Relaxed structures from a DFT study of CHCC adsorbed on Ir(211)

They can include metastable forms and reference structures, such as a clean host or a free molecule. Learned potentials proposed many of the starting structures, and made any amorphous part.

A slab (C3HIr72), relaxed in rev-vdW-DF2 with the first 36 atoms held:
76
Lattice="10.5678 0 0 -2.1136 10.3543 0 0 0 25" pbc="T T F"
Ir 9.511 0.863 6
Ir 7.397 2.589 6
Ir 5.284 4.314 6
Ir 3.17 6.04 6
Ir 1.057 7.766 6
Ir -1.057 9.492 6
Ir 3.523 0 6.788
Ir 1.409 1.726 6.788
Ir -0.705 3.451 6.788
Ir 7.75 5.177 6.788
Ir 5.636 6.903 6.788
Ir 3.523 8.629 6.788
Ir 5.988 0.863 7.575
Ir 3.875 2.589 7.575
Ir 1.761 4.314 7.575
Ir -0.352 6.04 7.575
Ir 8.102 7.766 7.575
Ir 5.988 9.492 7.575
Ir 0 0 8.363
Ir 8.454 1.726 8.363
Ir 6.341 3.451 8.363
Ir 4.227 5.177 8.363
Ir 2.114 6.903 8.363
Ir 0 8.629 8.363
Ir 2.466 0.863 9.151
Ir 0.352 2.589 9.151
Ir 8.806 4.314 9.151
Ir 6.693 6.04 9.151
Ir 4.579 7.766 9.151
Ir 2.466 9.492 9.151
Ir 7.045 0 9.938
Ir 4.932 1.726 9.938
Ir 2.818 3.451 9.938
Ir 0.705 5.177 9.938
Ir -1.409 6.903 9.938
Ir 7.045 8.629 9.938
Ir 9.505 0.849 10.714
Ir 7.389 2.566 10.707
Ir 5.275 4.29 10.695
Ir 3.154 6.021 10.711
Ir 1.044 7.752 10.704
Ir -1.061 9.478 10.712
Ir 1.388 1.697 11.457
Ir 9.849 3.423 11.463
Ir 7.721 5.16 11.477
Ir 5.621 6.887 11.46
Ir 3.515 8.596 11.488
Ir 1.394 10.33 11.468
Ir 3.87 2.585 12.249
Ir -0.35 6.057 12.25
Ir 8.104 7.787 12.244
Ir 5.984 0.876 12.271
Ir 1.755 4.314 12.251
Ir 5.992 9.488 12.254
Ir 4.236 5.148 13.049
Ir 8.457 1.704 13.141
Ir 6.392 3.418 13.071
Ir 2.079 6.904 13.103
Ir 0.01 -0.001 13.167
Ir 0.007 8.639 13.159
Ir 2.462 0.847 13.778
Ir 0.34 2.574 13.784
Ir 8.809 4.303 13.782
Ir 2.46 9.468 13.79
Ir 6.752 6.036 13.885
Ir 4.537 7.757 13.945
Ir 0.638 5.113 14.498
Ir 9.135 6.84 14.501
Ir 7.032 8.626 14.514
Ir 4.866 10.297 14.507
Ir 4.902 1.734 14.562
Ir 2.703 3.419 14.596
C 4.954 5.988 14.874
C 4.464 4.699 15.136
C 4.595 3.422 15.699
H 4.723 3.327 16.787

A slab (C3HIr72), relaxed in rev-vdW-DF2 with the first 36 atoms held:
76
Lattice="10.5678 0 0 -2.1136 10.3543 0 0 0 25" pbc="T T F"
Ir 9.511 0.863 6
Ir 7.397 2.589 6
Ir 5.284 4.314 6
Ir 3.17 6.04 6
Ir 1.057 7.766 6
Ir -1.057 9.492 6
Ir 3.523 0 6.788
Ir 1.409 1.726 6.788
Ir -0.705 3.451 6.788
Ir 7.75 5.177 6.788
Ir 5.636 6.903 6.788
Ir 3.523 8.629 6.788
Ir 5.988 0.863 7.575
Ir 3.875 2.589 7.575
Ir 1.761 4.314 7.575
Ir -0.352 6.04 7.575
Ir 8.102 7.766 7.575
Ir 5.988 9.492 7.575
Ir 0 0 8.363
Ir 8.454 1.726 8.363
Ir 6.341 3.451 8.363
Ir 4.227 5.177 8.363
Ir 2.114 6.903 8.363
Ir 0 8.629 8.363
Ir 2.466 0.863 9.151
Ir 0.352 2.589 9.151
Ir 8.806 4.314 9.151
Ir 6.693 6.04 9.151
Ir 4.579 7.766 9.151
Ir 2.466 9.492 9.151
Ir 7.045 0 9.938
Ir 4.932 1.726 9.938
Ir 2.818 3.451 9.938
Ir 0.705 5.177 9.938
Ir -1.409 6.903 9.938
Ir 7.045 8.629 9.938
Ir 9.504 0.839 10.694
Ir 7.386 2.575 10.704
Ir 5.262 4.303 10.694
Ir 3.149 6.026 10.714
Ir 1.05 7.758 10.704
Ir -1.067 9.468 10.714
Ir 1.397 1.699 11.456
Ir 9.839 3.425 11.475
Ir 7.729 5.148 11.475
Ir 5.613 6.885 11.456
Ir 3.507 8.611 11.464
Ir 1.396 10.335 11.464
Ir 5.98 0.853 12.255
Ir 3.899 2.595 12.26
Ir 1.771 4.321 12.261
Ir -0.349 6.044 12.255
Ir 8.106 7.777 12.261
Ir 5.989 9.516 12.26
Ir 0.001 0.004 13.118
Ir 8.497 1.694 13.136
Ir 6.301 3.486 13.137
Ir 4.231 5.179 13.118
Ir 2.115 6.901 13.151
Ir -0.002 8.629 13.151
Ir 2.454 0.844 13.769
Ir 0.402 2.574 13.794
Ir 6.668 6.086 13.794
Ir 4.563 7.75 13.769
Ir 2.428 9.445 13.78
Ir 8.812 4.321 13.933
Ir 2.786 3.372 14.506
Ir 0.671 5.1 14.501
Ir 9.09 6.854 14.501
Ir 6.973 8.582 14.506
Ir 4.856 1.659 14.628
C 7.608 2.846 14.61
Ir 4.882 10.268 14.628
C 6.891 1.966 15.413
C 6.179 1.1 16.184
H 6.025 0.91 17.244

A slab (C3HIr72), relaxed in rev-vdW-DF2 with the first 36 atoms held:
76
Lattice="10.5678 0 0 -2.1136 10.3543 0 0 0 25" pbc="T T F"
Ir 9.511 0.863 6
Ir 7.397 2.589 6
Ir 5.284 4.314 6
Ir 3.17 6.04 6
Ir 1.057 7.766 6
Ir -1.057 9.492 6
Ir 3.523 0 6.788
Ir 1.409 1.726 6.788
Ir -0.705 3.451 6.788
Ir 7.75 5.177 6.788
Ir 5.636 6.903 6.788
Ir 3.523 8.629 6.788
Ir 5.988 0.863 7.575
Ir 3.875 2.589 7.575
Ir 1.761 4.314 7.575
Ir -0.352 6.04 7.575
Ir 8.102 7.766 7.575
Ir 5.988 9.492 7.575
Ir 0 0 8.363
Ir 8.454 1.726 8.363
Ir 6.341 3.451 8.363
Ir 4.227 5.177 8.363
Ir 2.114 6.903 8.363
Ir 0 8.629 8.363
Ir 2.466 0.863 9.151
Ir 0.352 2.589 9.151
Ir 8.806 4.314 9.151
Ir 6.693 6.04 9.151
Ir 4.579 7.766 9.151
Ir 2.466 9.492 9.151
Ir 7.045 0 9.938
Ir 4.932 1.726 9.938
Ir 2.818 3.451 9.938
Ir 0.705 5.177 9.938
Ir -1.409 6.903 9.938
Ir 7.045 8.629 9.938
Ir 9.506 0.852 10.711
Ir 7.388 2.581 10.711
Ir 5.276 4.295 10.703
Ir 3.153 6.018 10.723
Ir 1.039 7.744 10.724
Ir -1.074 9.48 10.703
Ir 1.389 1.703 11.46
Ir 9.841 3.423 11.456
Ir 7.732 5.153 11.46
Ir 5.606 6.884 11.471
Ir 3.511 8.615 11.455
Ir 1.397 10.321 11.472
Ir 6.006 0.865 12.244
Ir 3.879 2.599 12.248
Ir 8.112 7.772 12.247
Ir 5.988 9.509 12.244
Ir 1.759 4.32 12.27
Ir -0.346 6.038 12.27
Ir 10.563 0.001 13.148
Ir 6.342 3.446 13.148
Ir 4.253 5.149 13.113
Ir 2.1 6.885 13.117
Ir -0.033 8.648 13.114
Ir 8.453 1.724 13.155
Ir 2.453 0.843 13.781
Ir 0.342 2.563 13.786
Ir 8.784 4.298 13.785
Ir 6.677 6.023 13.781
Ir 4.633 7.749 13.881
Ir 2.439 9.54 13.882
Ir 4.873 1.687 14.496
Ir 2.779 3.36 14.501
Ir 9.077 6.846 14.501
Ir 7.02 8.563 14.496
Ir 4.928 10.349 14.514
Ir 0.605 5.055 14.567
C 2.868 7.827 14.881
C 2.139 6.932 15.571
C 1.396 6.017 16.149
H 1.232 5.812 17.208

A slab (C3HIr72), relaxed in rev-vdW-DF2 with the first 36 atoms held:
76
Lattice="10.5678 0 0 -2.1136 10.3543 0 0 0 25" pbc="T T F"
Ir 9.511 0.863 6
Ir 7.397 2.589 6
Ir 5.284 4.314 6
Ir 3.17 6.04 6
Ir 1.057 7.766 6
Ir -1.057 9.492 6
Ir 3.523 0 6.788
Ir 1.409 1.726 6.788
Ir -0.705 3.451 6.788
Ir 7.75 5.177 6.788
Ir 5.636 6.903 6.788
Ir 3.523 8.629 6.788
Ir 5.988 0.863 7.575
Ir 3.875 2.589 7.575
Ir 1.761 4.314 7.575
Ir -0.352 6.04 7.575
Ir 8.102 7.766 7.575
Ir 5.988 9.492 7.575
Ir 0 0 8.363
Ir 8.454 1.726 8.363
Ir 6.341 3.451 8.363
Ir 4.227 5.177 8.363
Ir 2.114 6.903 8.363
Ir 0 8.629 8.363
Ir 2.466 0.863 9.151
Ir 0.352 2.589 9.151
Ir 8.806 4.314 9.151
Ir 6.693 6.04 9.151
Ir 4.579 7.766 9.151
Ir 2.466 9.492 9.151
Ir 7.045 0 9.938
Ir 4.932 1.726 9.938
Ir 2.818 3.451 9.938
Ir 0.705 5.177 9.938
Ir -1.409 6.903 9.938
Ir 7.045 8.629 9.938
Ir 9.505 0.855 10.713
Ir 7.386 2.565 10.717
Ir 5.278 4.287 10.69
Ir 3.153 6.032 10.7
Ir 1.04 7.754 10.706
Ir -1.06 9.481 10.709
Ir 1.392 1.699 11.458
Ir 9.847 3.428 11.463
Ir 7.711 5.143 11.49
Ir 5.625 6.886 11.455
Ir 3.515 8.602 11.491
Ir 1.393 10.331 11.473
Ir 3.876 2.583 12.238
Ir 8.106 7.795 12.241
Ir 5.995 9.49 12.249
Ir 5.995 0.866 12.265
Ir 1.752 4.313 12.25
Ir -0.354 6.056 12.253
Ir 4.217 5.156 13.015
Ir 8.451 1.724 13.143
Ir 2.074 6.902 13.1
Ir 0.002 8.646 13.145
Ir -0.002 0.01 13.159
Ir 6.385 3.453 13.281
Ir 2.455 0.869 13.799
Ir 0.351 2.577 13.789
Ir 8.838 4.308 13.796
Ir 2.457 9.443 13.8
Ir 6.751 6.067 13.874
Ir 4.531 7.729 13.951
Ir 4.874 1.665 14.511
Ir 2.784 3.458 14.537
Ir 0.654 5.127 14.502
Ir 9.136 6.852 14.504
Ir 7.028 8.634 14.515
Ir 4.872 10.264 14.503
C 4.94 5.933 14.834
C 4.51 4.569 15.083
C 5.509 3.499 15.222
H 6.186 3.53 16.09

A slab (C3HIr72), relaxed in rev-vdW-DF2 with the first 36 atoms held:
76
Lattice="10.5678 0 0 -2.1136 10.3543 0 0 0 25" pbc="T T F"
Ir 9.511 0.863 6
Ir 7.397 2.589 6
Ir 5.284 4.314 6
Ir 3.17 6.04 6
Ir 1.057 7.766 6
Ir -1.057 9.492 6
Ir 3.523 0 6.788
Ir 1.409 1.726 6.788
Ir -0.705 3.451 6.788
Ir 7.75 5.177 6.788
Ir 5.636 6.903 6.788
Ir 3.523 8.629 6.788
Ir 5.988 0.863 7.575
Ir 3.875 2.589 7.575
Ir 1.761 4.314 7.575
Ir -0.352 6.04 7.575
Ir 8.102 7.766 7.575
Ir 5.988 9.492 7.575
Ir 0 0 8.363
Ir 8.454 1.726 8.363
Ir 6.341 3.451 8.363
Ir 4.227 5.177 8.363
Ir 2.114 6.903 8.363
Ir 0 8.629 8.363
Ir 2.466 0.863 9.151
Ir 0.352 2.589 9.151
Ir 8.806 4.314 9.151
Ir 6.693 6.04 9.151
Ir 4.579 7.766 9.151
Ir 2.466 9.492 9.151
Ir 7.045 0 9.938
Ir 4.932 1.726 9.938
Ir 2.818 3.451 9.938
Ir 0.705 5.177 9.938
Ir -1.409 6.903 9.938
Ir 7.045 8.629 9.938
Ir 9.499 0.845 10.713
Ir 7.395 2.568 10.71
Ir 5.275 4.3 10.691
Ir 3.151 6.026 10.702
Ir 1.041 7.753 10.719
Ir -1.069 9.478 10.719
Ir 1.386 1.706 11.468
Ir 9.84 3.431 11.476
Ir 7.74 5.153 11.474
Ir 5.626 6.875 11.47
Ir 3.499 8.607 11.456
Ir 1.387 10.331 11.456
Ir 3.866 2.588 12.234
Ir 8.092 7.761 12.249
Ir 5.982 0.858 12.262
Ir 1.776 4.307 12.283
Ir -0.355 6.03 12.26
Ir 5.996 9.504 12.254
Ir 4.188 5.236 13.031
Ir 8.456 1.711 13.119
Ir 6.33 3.432 13.066
Ir 2.092 6.895 13.14
Ir 0.002 0.018 13.17
Ir -0.008 8.637 13.172
Ir 2.447 0.853 13.781
Ir 0.324 2.591 13.783
Ir 4.572 7.773 13.78
Ir 2.444 9.435 13.767
Ir 8.784 4.295 13.947
Ir 6.67 6.038 13.914
Ir 4.896 1.637 14.543
Ir 0.686 5.109 14.516
Ir -1.402 6.914 14.503
Ir 6.98 8.596 14.504
Ir 4.862 10.277 14.504
Ir 2.905 3.494 14.586
C 6.056 4.163 14.99
C 4.802 3.523 15.2
C 7.322 4.616 15.415
H 7.567 4.871 16.451
